Relaxed structures: I-42d CuAlS2(101) on Pmc21 AlInN2(100) [wurtzite (11-20)]

2 cells of CuAlS2(101) on 2 of AlInN2(100), with [010] along [001]; the film is strained by +1.7% and −1.5% in the plane and −0.2% along its normal. The learned potential PET-MAD placed the film on the substrate, for up to three pairs of terminations. DFT then relaxed up to 6 Å on each side of the interface, with the rest of the substrate held and the rest of the film rigid, and the same atoms of each slab alone.

The interface (40 Al, 16 Cu, 24 In, 48 N and 32 S atoms), relaxed in r2SCAN+rVV10:
160
Lattice="5.3682 0 0 0 11.5243 0 0 0 51.2" pbc="T T F"
N 1.823 2.096 6.829
N 4.508 3.668 6.828
N 1.823 7.858 6.829
N 4.508 9.431 6.828
Al 0.074 2.176 7.143
Al 2.759 3.588 7.143
Al 0.074 7.938 7.143
Al 2.759 9.351 7.143
In 2.658 0.975 8.414
In 5.342 4.79 8.415
In 2.658 6.738 8.414
In 5.342 10.552 8.415
N 4.833 1.093 8.536
N 2.15 4.671 8.536
N 4.833 6.856 8.536
N 2.15 10.434 8.536
N 1.902 2.084 10.124
N 4.587 3.679 10.123
N 1.902 7.846 10.124
N 4.587 9.441 10.123
Al 0.015 1.969 10.172
Al 2.7 3.794 10.172
Al 0.015 7.731 10.172
Al 2.7 9.556 10.172
In 2.688 1.014 11.785
N 4.87 1.093 11.785
In 0.004 4.748 11.785
N 2.185 4.669 11.785
In 2.688 6.776 11.785
N 4.87 6.855 11.785
N 2.185 10.431 11.785
In 0.004 10.511 11.785
Al 0.011 1.957 13.429
N 1.888 2.109 13.429
N 4.572 3.653 13.429
Al 2.695 3.805 13.429
Al 0.011 7.719 13.429
N 1.888 7.871 13.429
N 4.572 9.415 13.429
Al 2.695 9.568 13.429
In 2.688 1.014 15.073
N 4.87 1.093 15.073
In 0.004 4.748 15.073
N 2.185 4.669 15.073
In 2.688 6.776 15.073
N 4.87 6.855 15.073
N 2.185 10.431 15.073
In 0.004 10.511 15.073
Al 0.011 1.957 16.717
N 1.888 2.109 16.717
N 4.572 3.653 16.717
Al 2.695 3.805 16.717
Al 0.011 7.719 16.717
N 1.888 7.871 16.717
N 4.572 9.415 16.717
Al 2.695 9.568 16.717
In 2.688 1.014 18.361
N 4.87 1.093 18.361
In 0.004 4.748 18.361
N 2.185 4.669 18.361
In 2.688 6.776 18.361
N 4.87 6.855 18.361
N 2.185 10.431 18.361
In 0.004 10.511 18.361
Al 0.011 1.957 20.005
N 1.888 2.109 20.005
N 4.572 3.653 20.005
Al 2.695 3.805 20.005
Al 0.011 7.719 20.005
N 1.888 7.871 20.005
N 4.572 9.415 20.005
Al 2.695 9.568 20.005
N 4.846 6.795 21.538
N 4.862 1.084 21.587
In 2.68 6.742 21.647
N 2.172 10.448 21.647
In 5.352 10.515 21.643
In 2.684 1.042 21.694
N 2.162 4.634 21.713
In 5.332 4.707 21.7
Al 5.328 7.597 23.194
Al 2.678 9.521 23.239
Al 5.345 1.879 23.271
N 1.826 7.851 23.272
N 4.54 9.299 23.253
N 1.854 2.11 23.405
N 4.537 3.578 23.354
Al 2.671 3.801 23.384
N 4.759 0.799 24.619
N 4.673 6.615 24.578
In 0.026 10.423 24.79
In 2.654 6.826 24.943
N 2.199 10.413 24.867
In 2.732 1.032 25.011
In 5.31 4.703 25.007
N 2.096 4.676 25.137
S 4.226 2.868 26.598
Al 2.287 9.979 26.638
S 1.211 8.008 26.755
Al 2.651 4.408 26.905
S 1.548 0.518 27.474
S 4.002 6.019 27.774
S 3.946 9.673 28.172
Al 0.141 2.102 28.251
Al 2.779 7.748 28.342
S 1.46 3.829 28.774
Cu 2.807 11.349 29.311
Cu 0.088 5.516 29.448
S 4.208 1.506 29.992
S 1.457 7.259 30.106
Cu 2.781 3.236 30.556
Cu 0.377 8.987 30.987
S 4.133 4.979 31.241
S 1.538 10.855 31.166
Al 0.114 0.99 31.769
Al 2.817 6.706 31.797
S 1.421 2.726 32.37
S 4.105 8.488 32.37
Al 0.116 4.466 32.959
Al 2.8 10.228 32.959
S 4.143 0.43 33.511
S 1.458 6.192 33.511
Cu 2.783 2.173 34.139
Cu 0.099 7.935 34.139
S 4.186 3.899 34.718
S 1.502 9.661 34.718
Cu 2.78 5.622 35.303
Cu 0.096 11.384 35.303
S 1.459 1.602 35.928
S 4.143 7.364 35.928
Al 0.115 3.329 36.478
Al 2.799 9.092 36.478
S 1.421 5.069 37.07
S 4.105 10.831 37.07
Al 2.8 1.047 37.659
Al 0.116 6.809 37.659
S 4.143 2.773 38.211
S 1.458 8.535 38.211
Cu 2.783 4.516 38.839
Cu 0.099 10.278 38.839
S 1.502 0.48 39.419
S 4.186 6.242 39.419
Cu 0.098 2.199 40.014
Cu 2.782 7.961 40.014
S 1.466 3.95 40.613
S 4.15 9.712 40.613
Al 0.121 5.667 41.173
Al 2.806 11.429 41.173
S 4.067 1.687 41.761
S 1.383 7.449 41.761
Al 2.707 3.392 42.462
Al 0.023 9.154 42.462
S 4.028 5.228 42.859
S 1.344 10.991 42.859
Cu 0.433 1.563 43.16
Cu 3.118 7.325 43.16
Cu 0.21 4.105 43.791
Cu 2.894 9.867 43.791
S 1.781 2.826 44.396
S 4.465 8.588 44.396

The strained slab of I-42d CuAlS2(101) alone (16 Al, 16 Cu and 32 S atoms), relaxed in r2SCAN+rVV10:
64
Lattice="5.3682 0 0 0 11.5243 0 0 0 32" pbc="T T F"
S 4.113 2.623 7.055
S 1.428 8.386 7.055
S 1.456 0.391 8.046
S 4.14 6.153 8.047
Al 3.181 4.19 8.2
Al 0.497 9.953 8.2
Al 0.079 2.021 8.699
Al 2.763 7.782 8.699
S 1.349 3.822 9.381
S 4.033 9.584 9.381
Cu 5.364 5.614 9.901
Cu 2.68 11.377 9.901
S 4.173 1.518 10.529
S 1.489 7.28 10.53
Cu 2.783 3.271 11.07
Cu 0.099 9.034 11.07
S 4.126 5.026 11.753
S 1.442 10.788 11.753
Al 0.1 0.994 12.296
Al 2.784 6.756 12.296
S 1.419 2.728 12.889
S 4.104 8.491 12.889
Al 0.114 4.469 13.479
Al 2.798 10.231 13.479
S 4.141 0.433 14.03
S 1.457 6.195 14.03
Cu 2.781 2.176 14.659
Cu 0.097 7.938 14.659
S 4.184 3.901 15.238
S 1.5 9.664 15.238
Cu 2.778 5.625 15.823
Cu 0.094 11.387 15.823
S 1.457 1.605 16.447
S 4.141 7.367 16.447
Al 0.113 3.332 16.998
Al 2.797 9.094 16.998
S 1.419 5.071 17.59
S 4.104 10.834 17.59
Al 2.798 1.05 18.179
Al 0.114 6.812 18.179
S 4.141 2.776 18.73
S 1.457 8.538 18.73
Cu 2.781 4.519 19.359
Cu 0.097 10.281 19.359
S 1.5 0.482 19.939
S 4.184 6.244 19.939
Cu 0.097 2.201 20.533
Cu 2.781 7.964 20.533
S 1.464 3.953 21.133
S 4.148 9.715 21.133
Al 0.12 5.67 21.693
Al 2.804 11.432 21.693
S 4.065 1.69 22.28
S 1.381 7.452 22.28
Al 2.705 3.395 22.982
Al 0.021 9.157 22.982
S 4.026 5.231 23.379
S 1.342 10.993 23.379
Cu 0.432 1.566 23.68
Cu 3.116 7.328 23.68
Cu 0.208 4.108 24.31
Cu 2.892 9.87 24.31
S 1.779 2.829 24.916
S 4.463 8.591 24.916

The interface (40 Al, 16 Cu, 24 In, 48 N and 32 S atoms), relaxed in r2SCAN+rVV10:
160
Lattice="5.3682 0 0 0 11.5243 0 0 0 50.4" pbc="T T F"
In 2.756 0.914 6.615
N 4.811 1.071 6.573
N 2.125 4.695 6.575
In 0.07 4.851 6.613
In 2.756 6.677 6.615
N 4.811 6.833 6.573
N 2.125 10.457 6.575
In 0.07 10.613 6.613
Al 5.357 1.952 8.134
N 1.869 2.113 8.119
N 4.555 3.653 8.118
Al 2.674 3.813 8.135
Al 5.357 7.714 8.134
N 1.869 7.875 8.119
N 4.555 9.415 8.118
Al 2.674 9.576 8.135
In 2.675 1.01 9.798
N 4.859 1.095 9.801
N 2.175 4.669 9.803
In 5.359 4.753 9.798
In 2.675 6.772 9.798
N 4.859 6.857 9.801
N 2.175 10.431 9.803
In 5.359 10.515 9.798
Al 0.011 1.957 11.434
N 1.888 2.109 11.434
N 4.572 3.653 11.434
Al 2.695 3.805 11.434
Al 0.011 7.719 11.434
N 1.888 7.871 11.434
N 4.572 9.415 11.434
Al 2.695 9.568 11.434
In 2.688 1.014 13.078
N 4.87 1.093 13.078
In 0.004 4.748 13.078
N 2.185 4.669 13.078
In 2.688 6.776 13.078
N 4.87 6.855 13.078
N 2.185 10.431 13.078
In 0.004 10.511 13.078
Al 0.011 1.957 14.722
N 1.888 2.109 14.722
N 4.572 3.653 14.722
Al 2.695 3.805 14.722
Al 0.011 7.719 14.722
N 1.888 7.871 14.722
N 4.572 9.415 14.722
Al 2.695 9.568 14.722
In 2.688 1.014 16.366
N 4.87 1.093 16.366
In 0.004 4.748 16.366
N 2.185 4.669 16.366
In 2.688 6.776 16.366
N 4.87 6.855 16.366
N 2.185 10.431 16.366
In 0.004 10.511 16.366
Al 0.011 1.957 18.01
N 1.888 2.109 18.01
N 4.572 3.653 18.01
Al 2.695 3.805 18.01
Al 0.011 7.719 18.01
N 1.888 7.871 18.01
N 4.572 9.415 18.01
Al 2.695 9.568 18.01
In 2.688 1.014 19.654
N 4.87 1.093 19.654
In 0.004 4.748 19.654
N 2.185 4.669 19.654
In 2.688 6.776 19.654
N 4.87 6.855 19.654
N 2.185 10.431 19.654
In 0.004 10.511 19.654
Al 0.033 7.737 21.246
Al 5.367 1.931 21.295
N 4.563 3.625 21.26
Al 2.692 3.782 21.269
N 1.907 7.9 21.273
Al 2.709 9.592 21.283
N 1.889 2.074 21.359
N 4.599 9.45 21.377
N 4.864 6.797 22.789
N 4.836 1.018 22.922
N 2.112 4.703 22.854
In 5.329 4.715 22.949
In 2.718 6.75 22.91
N 2.19 10.496 22.957
In 2.639 1.075 23.11
In 0.001 10.473 23.124
Al 0.144 7.612 24.31
Al 2.765 9.379 24.314
N 4.406 3.613 24.419
Al 2.661 3.845 24.395
Al 5.205 2.046 24.456
N 1.903 7.869 24.456
N 1.65 2.281 24.743
N 4.522 9.18 24.761
S 3.789 0.745 26.064
S 5.331 6.475 26.291
Al 2.133 2.245 26.535
Al 4.695 8.673 26.587
S 2.958 4.356 26.934
S 0.878 10.167 27.207
Al 1.798 6.19 27.59
Al 4.928 0.268 27.909
S 3.198 7.935 28.192
S 0.712 2.134 28.288
Cu 4.577 3.905 28.678
Cu 2.017 9.646 29.095
S 0.616 5.618 29.452
S 3.413 11.389 29.529
Cu 4.537 7.333 29.967
Cu 2.02 1.622 30.108
S 3.359 3.393 30.629
S 0.58 9.049 30.717
Al 1.948 5.078 31.199
Al 4.679 10.81 31.278
S 0.591 1.048 31.825
S 3.276 6.811 31.825
Al 4.654 2.789 32.414
Al 1.97 8.551 32.414
S 0.628 4.515 32.966
S 3.313 10.277 32.966
Cu 1.953 0.496 33.594
Cu 4.638 6.258 33.594
S 3.356 2.222 34.174
S 0.672 7.984 34.174
Cu 1.95 3.945 34.758
Cu 4.634 9.707 34.758
S 3.313 5.687 35.383
S 0.629 11.449 35.383
Al 4.653 1.652 35.934
Al 1.969 7.414 35.934
S 0.591 3.392 36.525
S 3.276 9.154 36.525
Al 4.654 5.132 37.114
Al 1.97 10.894 37.114
S 3.313 1.096 37.666
S 0.628 6.858 37.666
Cu 1.953 2.839 38.294
Cu 4.638 8.601 38.294
S 3.356 4.565 38.874
S 0.672 10.327 38.874
Cu 4.637 0.522 39.469
Cu 1.952 6.284 39.469
S 0.636 2.273 40.069
S 3.32 8.035 40.069
Al 4.66 3.99 40.629
Al 1.976 9.752 40.629
S 3.237 0.01 41.216
S 0.553 5.772 41.216
Al 1.877 1.715 41.917
Al 4.561 7.477 41.917
S 3.198 3.551 42.314
S 0.514 9.313 42.314
Cu 2.288 5.648 42.615
Cu 4.972 11.41 42.615
Cu 4.748 2.428 43.246
Cu 2.064 8.19 43.246
S 0.951 1.149 43.852
S 3.635 6.911 43.852

The interface (40 Al, 16 Cu, 24 In, 48 N and 32 S atoms), relaxed in r2SCAN+rVV10:
160
Lattice="5.3682 0 0 0 11.5243 0 0 0 50.4" pbc="T T F"
In 2.756 0.914 6.634
N 4.811 1.071 6.592
N 2.125 4.695 6.594
In 0.07 4.851 6.631
In 2.756 6.677 6.634
N 4.811 6.833 6.592
N 2.125 10.457 6.594
In 0.07 10.613 6.631
N 1.869 2.113 8.137
N 4.555 3.653 8.137
N 1.869 7.875 8.137
N 4.555 9.415 8.137
Al 5.357 1.952 8.153
Al 2.674 3.813 8.153
Al 5.357 7.714 8.153
Al 2.674 9.576 8.153
In 2.675 1.01 9.816
N 4.859 1.095 9.82
N 2.175 4.669 9.821
In 5.359 4.753 9.817
In 2.675 6.772 9.816
N 4.859 6.857 9.82
N 2.175 10.431 9.821
In 5.359 10.515 9.817
Al 0.011 1.957 11.452
N 1.888 2.109 11.452
N 4.572 3.653 11.452
Al 2.695 3.805 11.452
Al 0.011 7.719 11.452
N 1.888 7.871 11.452
N 4.572 9.415 11.452
Al 2.695 9.568 11.452
In 2.688 1.014 13.096
N 4.87 1.093 13.096
In 0.004 4.748 13.096
N 2.185 4.669 13.096
In 2.688 6.776 13.096
N 4.87 6.855 13.096
N 2.185 10.431 13.096
In 0.004 10.511 13.096
Al 0.011 1.957 14.74
N 1.888 2.109 14.74
N 4.572 3.653 14.74
Al 2.695 3.805 14.74
Al 0.011 7.719 14.74
N 1.888 7.871 14.74
N 4.572 9.415 14.74
Al 2.695 9.568 14.74
In 2.688 1.014 16.384
N 4.87 1.093 16.384
In 0.004 4.748 16.384
N 2.185 4.669 16.384
In 2.688 6.776 16.384
N 4.87 6.855 16.384
N 2.185 10.431 16.384
In 0.004 10.511 16.384
Al 0.011 1.957 18.029
N 1.888 2.109 18.029
N 4.572 3.653 18.029
Al 2.695 3.805 18.029
Al 0.011 7.719 18.029
N 1.888 7.871 18.029
N 4.572 9.415 18.029
Al 2.695 9.568 18.029
In 2.688 1.014 19.672
N 4.87 1.093 19.672
In 0.004 4.748 19.672
N 2.185 4.669 19.672
In 2.688 6.776 19.672
N 4.87 6.855 19.672
N 2.185 10.431 19.672
In 0.004 10.511 19.672
Al 0.037 1.96 21.309
N 1.921 2.09 21.345
N 4.599 3.652 21.311
Al 2.721 3.793 21.297
Al 5.356 7.727 21.283
N 4.56 9.435 21.337
Al 2.676 9.566 21.282
N 1.876 7.856 21.353
N 2.211 4.636 22.93
N 4.766 6.792 22.861
N 2.101 10.511 22.867
N 4.904 1.129 22.969
In 0.031 4.722 22.992
In 5.302 10.57 23.017
In 2.722 1.068 23.069
In 2.595 6.718 23.057
Al 5.248 7.832 24.291
Al 2.566 9.425 24.266
Al 2.832 3.814 24.548
N 4.347 9.365 24.522
Al 0.157 2.001 24.563
N 4.667 3.635 24.636
N 1.634 7.933 24.587
N 2 2.162 24.752
Cu 0.452 4.526 25.965
S 2.426 5.483 26.22
Cu 3.837 10.196 26.224
S 4.985 0.555 26.354
Cu 2.816 1.537 26.418
Cu 1.129 7.453 26.531
S 2.193 9.488 27.508
S 4.878 3.565 27.792
Al 0.906 11.344 28.047
Al 3.626 5.332 28.116
S 4.96 7.204 28.36
S 2.307 1.459 28.648
Al 3.666 8.921 29.166
Al 1.012 3.193 29.338
S 5.002 10.633 29.778
S 2.279 4.975 29.882
Cu 0.829 6.73 30.284
Cu 3.667 0.863 30.394
S 2.386 8.357 30.949
S 5.04 2.589 31.048
Cu 3.663 4.346 31.573
Cu 0.979 10.108 31.573
S 2.342 0.326 32.197
S 5.026 6.088 32.197
Al 0.998 2.053 32.748
Al 3.682 7.815 32.748
S 2.305 3.792 33.339
S 4.989 9.555 33.339
Al 0.999 5.533 33.929
Al 3.683 11.295 33.929
S 5.026 1.497 34.48
S 2.342 7.259 34.48
Cu 3.667 3.24 35.109
Cu 0.983 9.002 35.109
S 5.07 4.965 35.688
S 2.386 10.728 35.688
Cu 0.979 0.927 36.273
Cu 3.663 6.689 36.273
S 2.342 2.669 36.897
S 5.026 8.431 36.897
Al 0.998 4.396 37.448
Al 3.682 10.158 37.448
S 4.989 0.373 38.039
S 2.305 6.135 38.039
Al 3.683 2.114 38.629
Al 0.999 7.876 38.629
S 5.011 3.849 39.169
S 2.326 9.611 39.169
Cu 3.706 5.605 39.876
Cu 1.022 11.367 39.876
S 2.373 1.617 40.39
S 5.057 7.38 40.39
Cu 0.844 3.276 41.031
Cu 3.528 9.038 41.031
S 2.236 5.049 41.528
S 4.92 10.812 41.528
Al 3.661 1.096 42.209
Al 0.977 6.858 42.209
Al 4.083 4.687 42.691
Al 1.399 10.45 42.691
S 5.025 2.724 42.895
S 2.341 8.486 42.895
S 2.32 0.49 43.845
S 5.004 6.252 43.845

The strained slab of I-42d CuAlS2(101) alone (16 Al, 16 Cu and 32 S atoms), relaxed in r2SCAN+rVV10:
64
Lattice="5.3682 0 0 0 11.5243 0 0 0 32" pbc="T T F"
S 5.328 0.291 7.086
S 2.644 6.053 7.086
Cu 1.063 4.764 7.636
Cu 3.747 10.526 7.636
Cu 3.954 1.544 8.316
Cu 1.27 7.306 8.316
S 4.898 3.638 8.608
S 2.214 9.4 8.608
Al 3.565 5.461 9.016
Al 0.881 11.223 9.017
S 2.236 1.403 9.715
S 4.92 7.165 9.715
Al 0.972 3.187 10.312
Al 3.656 8.949 10.312
S 2.331 4.894 10.858
S 5.015 10.656 10.858
Cu 3.648 0.881 11.449
Cu 0.964 6.643 11.449
S 5.043 2.608 12.066
S 2.359 8.37 12.066
Cu 3.654 4.35 12.641
Cu 0.97 10.112 12.641
S 2.333 0.33 13.266
S 5.017 6.092 13.266
Al 0.989 2.057 13.816
Al 3.673 7.819 13.816
S 2.296 3.796 14.408
S 4.98 9.559 14.408
Al 0.99 5.537 14.997
Al 3.674 11.299 14.997
S 5.017 1.501 15.549
S 2.333 7.263 15.549
Cu 3.658 3.244 16.177
Cu 0.974 9.006 16.177
S 5.061 4.97 16.757
S 2.376 10.732 16.757
Cu 0.97 0.931 17.341
Cu 3.654 6.693 17.341
S 2.333 2.673 17.966
S 5.017 8.435 17.966
Al 0.989 4.4 18.517
Al 3.673 10.162 18.517
S 4.98 0.377 19.108
S 2.296 6.139 19.108
Al 3.674 2.118 19.697
Al 0.99 7.88 19.697
S 5.001 3.853 20.238
S 2.317 9.615 20.238
Cu 3.697 5.609 20.944
Cu 1.012 11.371 20.944
S 2.364 1.621 21.458
S 5.048 7.383 21.458
Cu 0.835 3.28 22.099
Cu 3.519 9.042 22.099
S 2.227 5.053 22.596
S 4.911 10.816 22.596
Al 3.652 1.1 23.277
Al 0.968 6.862 23.277
Al 4.074 4.691 23.759
Al 1.39 10.454 23.759
S 5.016 2.728 23.963
S 2.332 8.49 23.963
S 2.31 0.494 24.913
S 4.995 6.256 24.913
